Relaxed crystal structures

Ba3Si4H2 (P42/mnm), relaxed in r2SCAN:
{"group": "P4_2/mnm", "cell": {"a": 8.395, "c": 12.937}, "sites": [["Ba", "4f", 0.3168, 0.3168, 0], ["Ba", "4e", 0, 0, 0.1833], ["Ba", "4d", 0, 0.5, 0.25], ["Si", "8i", 0.286, 0.9195, 0], ["Si", "8j", 0.1801, 0.1801, 0.4058], ["H", "8j", 0.248, 0.248, 0.1918]]}
